Relaxed structures: Pnma Sr3SiO(100) on P-4m2 AlGaAs2(100) [zincblende (110)]

1 cell of Sr3SiO(100) on 3 of AlGaAs2(100), with [001] along [011]; the film is strained by −2.4% and −2.7% in the plane and +1.8% along its normal. The learned potential PET-MAD placed the film on the substrate, for up to three pairs of terminations. DFT then relaxed up to 6 Å on each side of the interface, with the rest of the substrate held and the rest of the film rigid, and the same atoms of each slab alone.

The interface (18 Al, 36 As, 18 Ga, 14 O, 14 Si and 42 Sr atoms), relaxed in r2SCAN+rVV10:
142
Lattice="3.9959 5.6719 0 -7.9918 5.6719 0 0 0 64" pbc="T T F"
As -2.001 4.082 7.628
As 1.995 4.082 7.628
As -2.001 9.754 7.628
Ga -3.999 5.254 8.32
Ga -0.003 5.254 8.32
Ga -3.999 10.925 8.32
Al -1.998 2.846 9.759
Al 1.998 2.847 9.759
Al -1.998 8.518 9.759
As -0.002 1.431 9.877
As -3.998 7.103 9.877
As -0.002 7.103 9.877
As -1.995 4.216 11.832
As 2.001 4.216 11.832
As -1.995 9.888 11.832
Ga -3.992 5.654 11.875
Ga 0.003 5.654 11.875
Ga -3.992 11.325 11.875
As 0 1.421 13.853
Al -1.998 2.836 13.853
Al 1.998 2.836 13.853
As -3.996 7.093 13.853
As 0 7.093 13.853
Al -1.998 8.508 13.853
Ga 0 0 15.851
As -1.998 4.251 15.851
As 1.998 4.251 15.851
Ga -3.996 5.672 15.851
Ga 0 5.672 15.851
As -1.998 9.923 15.851
As 0 1.421 17.849
Al -1.998 2.836 17.849
Al 1.998 2.836 17.849
As -3.996 7.093 17.849
As 0 7.093 17.849
Al -1.998 8.508 17.849
Ga 0 0 19.847
As -1.998 4.251 19.847
As 1.998 4.251 19.847
Ga -3.996 5.672 19.847
Ga 0 5.672 19.847
As -1.998 9.923 19.847
As 0 1.421 21.845
Al -1.998 2.836 21.845
Al 1.998 2.836 21.845
As -3.996 7.093 21.845
As 0 7.093 21.845
Al -1.998 8.508 21.845
Ga 0 0 23.843
As -1.998 4.251 23.843
As 1.998 4.251 23.843
Ga -3.996 5.672 23.843
Ga 0 5.672 23.843
As -1.998 9.923 23.843
Al -1.961 2.823 25.797
As -4.035 7.106 25.812
Al -2.011 8.484 25.784
As 0.004 1.402 25.87
As 0.024 7.091 25.856
Al 1.969 2.901 25.967
As -6.09 4.345 27.691
As -1.924 4.334 27.729
Ga -4.011 5.631 27.755
Ga 0.143 5.667 27.874
Ga 3.858 5.708 27.932
As 2.009 4.108 28.178
Al -2.162 8.028 28.962
Al -1.885 2.564 29.323
As -0.05 7.291 29.848
As -3.946 6.708 29.895
As -0.045 1.241 30.101
Al -5.848 8.142 30.598
Sr 1.18 5.532 31.98
Sr -2.432 7.957 32.183
Sr -3.088 3.385 32.826
Si -5.461 8.587 33.041
Sr -7.434 5.724 33.095
O -1.588 1.444 33.444
O -5.401 4.159 33.428
Si -1.341 5.77 33.899
Sr -0.222 2.943 34.924
Sr -4.448 5.969 34.912
Sr 1.461 6.159 35.445
Sr -1.951 8.632 35.495
Si -7.351 5.821 36.762
O 0.597 4.317 37.026
Sr -1.629 5.439 37.049
O -3.423 7.184 37.003
Sr -5.2 8.891 37.018
Si -3.415 2.892 37.313
Sr -0.274 2.606 38.636
Sr -4.741 5.781 38.639
Sr 1.255 5.777 38.998
Sr -2.274 8.277 39.002
Si -5.429 8.561 40.472
O -1.407 1.507 40.627
Sr -3.182 3.242 40.561
O -5.402 4.34 40.627
Sr -7.624 5.443 40.694
Si -1.38 5.796 40.783
Sr -0.076 2.906 42.254
Sr -4.539 6.076 42.256
Sr 1.454 6.079 42.619
Sr -2.069 8.577 42.62
Si -7.373 5.796 44.087
O 0.592 4.34 44.246
Sr -1.63 5.443 44.183
O -3.405 7.179 44.247
Sr -5.178 8.915 44.309
Si -3.429 2.888 44.401
Sr -0.274 2.606 45.873
Sr -4.741 5.781 45.876
Sr 1.255 5.777 46.236
Sr -2.274 8.277 46.239
Si -5.429 8.561 47.709
Sr -3.182 3.242 47.798
O -1.407 1.507 47.864
O -5.402 4.34 47.864
Sr -7.624 5.443 47.931
Si -1.38 5.796 48.02
Sr -0.076 2.906 49.491
Sr -4.539 6.076 49.493
Sr 1.454 6.079 49.856
Sr -2.069 8.577 49.857
Si -7.39 5.78 51.242
O 0.606 4.343 51.46
Sr -1.604 5.483 51.509
O -3.412 7.196 51.46
Sr -5.19 8.902 51.488
Si -3.46 2.848 51.657
Sr -0.344 2.582 53.027
Sr -4.748 5.708 53.028
Sr 1.375 5.708 53.534
Sr -2.385 8.374 53.535
Si -5.447 8.535 54.773
Si -1.5 5.628 54.892
O -1.247 1.623 55.126
O -5.347 4.534 55.128
Sr -3.409 2.918 55.173
Sr -7.63 5.436 55.498
Sr -0.037 3.354 56.387
Sr -4.122 6.255 56.388

The strained slab of Pnma Sr3SiO(100) alone (14 O, 14 Si and 42 Sr atoms), relaxed in r2SCAN+rVV10:
70
Lattice="3.9959 5.6719 0 -7.9918 5.6719 0 0 0 38.4" pbc="T T F"
Sr 1.21 5.318 7.04
Sr -2.729 8.113 7.041
Sr -3.223 3.213 8.096
O -1.59 1.364 8.341
O -5.504 4.143 8.341
Sr -7.41 5.779 8.326
Si -1.374 5.845 8.629
Si -5.33 8.736 8.559
Sr -0.235 2.971 9.934
Sr -4.449 5.965 9.933
Sr 1.516 6.069 10.41
Sr -2.118 8.652 10.411
Si -7.367 5.842 11.775
O 0.552 4.337 11.984
Sr -1.625 5.481 11.976
O -3.425 7.16 11.984
Sr -5.234 8.867 11.953
Si -3.427 2.918 12.131
Sr -0.29 2.617 13.59
Sr -4.757 5.792 13.592
Sr 1.239 5.788 13.952
Sr -2.29 8.288 13.956
Si -5.445 8.572 15.426
Sr -3.198 3.253 15.515
O -1.423 1.518 15.581
O -5.418 4.351 15.581
Sr -7.64 5.454 15.647
Si -1.396 5.807 15.736
Sr -0.092 2.917 17.208
Sr -4.555 6.087 17.21
Sr 1.438 6.09 17.572
Sr -2.085 8.588 17.574
Si -7.389 5.807 19.041
Sr -1.646 5.454 19.136
O 0.576 4.351 19.199
O -3.421 7.19 19.201
Sr -5.194 8.925 19.262
Si -3.445 2.899 19.355
Sr -0.29 2.617 20.827
Sr -4.757 5.792 20.829
Sr 1.239 5.788 21.189
Sr -2.29 8.288 21.193
Si -5.445 8.572 22.663
O -1.423 1.518 22.818
Sr -3.198 3.253 22.752
O -5.418 4.351 22.818
Sr -7.64 5.454 22.884
Si -1.396 5.807 22.973
Sr -0.092 2.917 24.445
Sr -4.555 6.087 24.447
Sr 1.438 6.09 24.809
Sr -2.085 8.588 24.811
Si -7.406 5.791 26.196
O 0.59 4.354 26.413
O -3.428 7.207 26.414
Sr -5.206 8.914 26.442
Sr -1.62 5.494 26.463
Si -3.476 2.859 26.611
Sr -0.359 2.593 27.981
Sr -4.764 5.719 27.982
Sr 1.359 5.719 28.488
Sr -2.401 8.385 28.489
Si -5.463 8.546 29.727
Si -1.516 5.639 29.846
O -1.263 1.634 30.08
Sr -3.425 2.929 30.127
O -5.363 4.545 30.082
Sr -7.645 5.447 30.451
Sr -0.053 3.365 31.341
Sr -4.138 6.266 31.342

The interface (18 Al, 36 As, 18 Ga, 14 O, 14 Si and 42 Sr atoms), relaxed in r2SCAN+rVV10:
142
Lattice="3.9959 5.6719 0 -7.9918 5.6719 0 0 0 64" pbc="T T F"
As -0.009 1.241 7.631
As -4.005 6.913 7.631
As -0.009 6.913 7.631
Al -2.007 2.427 8.288
Al -6.002 8.099 8.288
Al -2.006 8.099 8.288
Ga 0 0.022 9.779
Ga -3.996 5.694 9.779
Ga 0 5.694 9.779
As -5.995 4.26 9.87
As -1.999 4.26 9.87
As 1.997 4.26 9.87
As -0.003 1.405 11.845
As -3.999 7.076 11.845
As -0.003 7.076 11.845
Al -2 2.828 11.871
Al -5.996 8.499 11.871
Al -2 8.499 11.871
Ga 0 0 13.856
As -1.998 4.251 13.856
As 1.998 4.251 13.856
Ga -3.996 5.672 13.856
Ga 0 5.672 13.856
As -1.998 9.923 13.856
As 0 1.421 15.854
Al -1.998 2.836 15.854
Al 1.998 2.836 15.854
As -3.996 7.093 15.854
As 0 7.093 15.854
Al -1.998 8.508 15.854
Ga 0 0 17.852
As -1.998 4.251 17.852
As 1.998 4.251 17.852
Ga -3.996 5.672 17.852
Ga 0 5.672 17.852
As -1.998 9.923 17.852
As 0 1.421 19.85
Al -1.998 2.836 19.85
Al 1.998 2.836 19.85
As -3.996 7.093 19.85
As 0 7.093 19.85
Al -1.998 8.508 19.85
Ga 0 0 21.848
As -1.998 4.251 21.848
As 1.998 4.251 21.848
Ga -3.996 5.672 21.848
Ga 0 5.672 21.848
As -1.998 9.923 21.848
As 0 1.421 23.846
Al -1.998 2.836 23.846
Al 1.998 2.836 23.846
As -3.996 7.093 23.846
As 0 7.093 23.846
Al -1.998 8.508 23.846
As -2.056 4.266 25.82
Ga -0.026 5.623 25.765
Ga -3.961 11.314 25.788
As 2.012 4.251 25.859
As -1.988 9.906 25.878
Ga -4.038 5.767 25.979
As 0.08 1.492 27.728
As -0.108 7.181 27.673
Al -2.017 2.778 27.751
Al -5.855 8.52 27.88
Al -2.157 8.532 27.926
As -4.008 6.963 28.167
Ga -0.181 5.269 29.041
Ga -3.869 11.086 29.351
As -1.929 3.833 29.891
As 1.947 4.429 29.854
As -2.071 9.684 30.13
Ga -3.839 5.117 30.844
Sr -4.817 8.215 31.918
Sr -0.437 4.987 32.199
Sr 2.904 6.064 32.792
Sr -1.457 8.434 33.14
Si -3.448 5.647 33.199
O 0.594 6.859 33.43
O -3.601 9.799 33.436
Si 0.653 2.782 33.885
Sr -2.433 2.955 34.926
Sr -6.28 5.637 34.959
Sr -4.562 8.831 35.42
Sr 0.033 5.647 35.489
Si -1.372 8.51 36.753
O -1.434 4.202 37.008
Sr -3.22 5.903 36.996
O -5.416 7.006 37.031
Sr 0.363 2.469 37.063
Si 2.574 5.586 37.302
Sr -2.755 2.8 38.639
Sr -6.28 5.298 38.636
Sr -0.288 5.297 39.002
Sr -4.751 8.469 38.999
Si -3.444 5.581 40.472
Sr 2.8 5.934 40.562
O 0.58 7.031 40.627
O -3.417 9.871 40.627
Sr -1.642 8.135 40.694
Si 0.606 2.816 40.783
Sr -2.553 3.096 42.256
Sr -6.082 5.598 42.254
Sr -0.083 5.597 42.62
Sr -4.552 8.771 42.619
Si -1.392 8.488 44.088
Sr 0.356 2.463 44.183
O -1.419 4.199 44.247
O -5.414 7.032 44.246
Sr -3.192 5.934 44.309
Si 2.553 5.58 44.402
Sr -2.755 2.8 45.876
Sr -6.28 5.298 45.874
Sr -0.288 5.297 46.239
Sr -4.751 8.469 46.236
Si -3.444 5.581 47.709
Sr 2.8 5.934 47.799
O 0.58 7.031 47.864
Sr -1.642 8.135 47.931
O -3.417 9.871 47.865
Si 0.606 2.816 48.02
Sr -2.553 3.096 49.493
Sr -6.082 5.598 49.492
Sr -0.083 5.597 49.857
Sr -4.552 8.771 49.856
Si -1.408 8.472 51.242
Sr 0.382 2.503 51.509
O -1.426 4.216 51.461
Sr -3.204 5.922 51.489
O -5.4 7.035 51.46
Si 2.522 5.54 51.657
Sr -2.763 2.728 53.028
Sr -6.35 5.274 53.027
Sr -0.399 5.394 53.535
Sr -4.631 8.4 53.535
Si -3.461 5.555 54.774
Si 0.486 2.648 54.892
O 0.634 7.226 55.128
O -3.257 9.986 55.126
Sr 2.573 5.61 55.173
Sr -1.648 8.128 55.498
Sr -2.137 3.275 56.388
Sr -6.043 6.046 56.388
